Relaxed crystal structures

Ag2In2SiSe6 (Cc), relaxed in r2SCAN+rVV10:
{"group": "Cc", "cell": {"a": 12.702, "b": 7.45, "c": 12.642, "beta": 109.45}, "sites": [["Ag", "4a", 0, 0.0918, 0], ["Ag", "4a", 0.2013, 0.2931, 0.6633], ["In", "4a", 0.0198, 0.4047, 0.3087], ["In", "4a", 0.3376, 0.0598, 0.0079], ["Si", "4a", 0.2723, 0.2356, 0.25], ["Se", "4a", 0.0107, 0.2617, 0.494], ["Se", "4a", 0.1962, 0.0058, 0.8043], ["Se", "4a", 0.1976, 0.2674, 0.0619], ["Se", "4a", 0.2285, 0.4796, 0.335], ["Se", "4a", 0.392, 0.2391, 0.6214], ["Se", "4a", 0.4598, 0.2466, 0.2946]]}

Tl3CuBr6 (P21/c), relaxed in r2SCAN+rVV10:
{"group": "P2_1/c", "cell": {"a": 7.097, "b": 7.693, "c": 12.871, "beta": 122.99}, "sites": [["Tl", "2a", 0, 0, 0], ["Tl", "4e", 0.2841, 0.0823, 0.7517], ["Cu", "2d", 0.5, 0, 0.5], ["Br", "4e", 0.192, 0.5055, 0.7561], ["Br", "4e", 0.2404, 0.673, 0.03], ["Br", "4e", 0.3474, 0.2058, 0.0309]]}

Cs3NaS2 (Ibam), relaxed in r2SCAN+rVV10:
{"group": "Ibam", "cell": {"a": 7.919, "b": 15.39, "c": 7.105}, "sites": [["Cs", "4a", 0, 0, 0.25], ["Cs", "8j", 0.2076, 0.3221, 0], ["Na", "4b", 0.5, 0, 0.25], ["S", "8j", 0.2, 0.6047, 0]]}

Cs3NaS2 (P21/m), relaxed in r2SCAN+rVV10:
{"group": "P2_1/m", "cell": {"a": 8.53, "b": 5.08, "c": 9.37, "beta": 93.06}, "sites": [["Na", "2e", 0.1324, 0.25, 0.4347], ["Cs", "2e", 0.6634, 0.25, 0.0788], ["Cs", "2e", 0.0083, 0.25, 0.7986], ["Cs", "2e", 0.5236, 0.25, 0.6602], ["S", "2e", 0.2634, 0.25, 0.1506], ["S", "2e", 0.8022, 0.25, 0.4242]]}

K8As2Te (Immm), relaxed in r2SCAN+rVV10:
{"group": "Immm", "cell": {"a": 5.545, "b": 8.307, "c": 16.807}, "sites": [["K", "4g", 0, 0.2954, 0], ["K", "4i", 0, 0, 0.1713], ["K", "8l", 0, 0.2267, 0.3398], ["As", "4j", 0.5, 0, 0.3186], ["Te", "2b", 0, 0.5, 0.5]]}

K8As2Te (R-3m), relaxed in r2SCAN+rVV10:
{"group": "R-3m", "cell": {"a": 5.722, "c": 45.022}, "sites": [["Te", "3a", 0, 0, 0], ["As", "6c", 0, 0, 0.2241], ["K", "6c", 0, 0, 0.0753], ["K", "6c", 0, 0, 0.1496], ["K", "6c", 0, 0, 0.304], ["K", "6c", 0, 0, 0.4411]]}

K3As (P63cm), relaxed in r2SCAN+rVV10:
{"group": "P6_3cm", "cell": {"a": 9.953, "c": 10.151}, "sites": [["K", "2a", 0, 0, 0.295], ["K", "4b", "1/3", "2/3", 0.2216], ["K", "6c", 0.3039, 0, 0.0799], ["K", "6c", 0.3597, 0, 0.4146], ["As", "6c", 0.3305, 0, 0.7472]]}

Ba4VN4 (P-1), relaxed in r2SCAN+rVV10:
{"group": "P-1", "cell": {"a": 6.623, "b": 7.03, "c": 9.688, "alpha": 71.44, "beta": 76.09, "gamma": 70.58}, "sites": [["Ba", "2i", 0.0795, 0.2417, 0.4329], ["Ba", "2i", 0.1764, 0.1824, 0.0239], ["Ba", "2i", 0.3857, 0.6914, 0.8524], ["Ba", "2i", 0.3992, 0.2912, 0.653], ["V", "2i", 0.1762, 0.6903, 0.2216], ["N", "2i", 0.0557, 0.0837, 0.7774], ["N", "2i", 0.1244, 0.5, 0.1537], ["N", "2i", 0.2464, 0.5566, 0.4067], ["N", "2i", 0.4151, 0.7614, 0.1042]]}
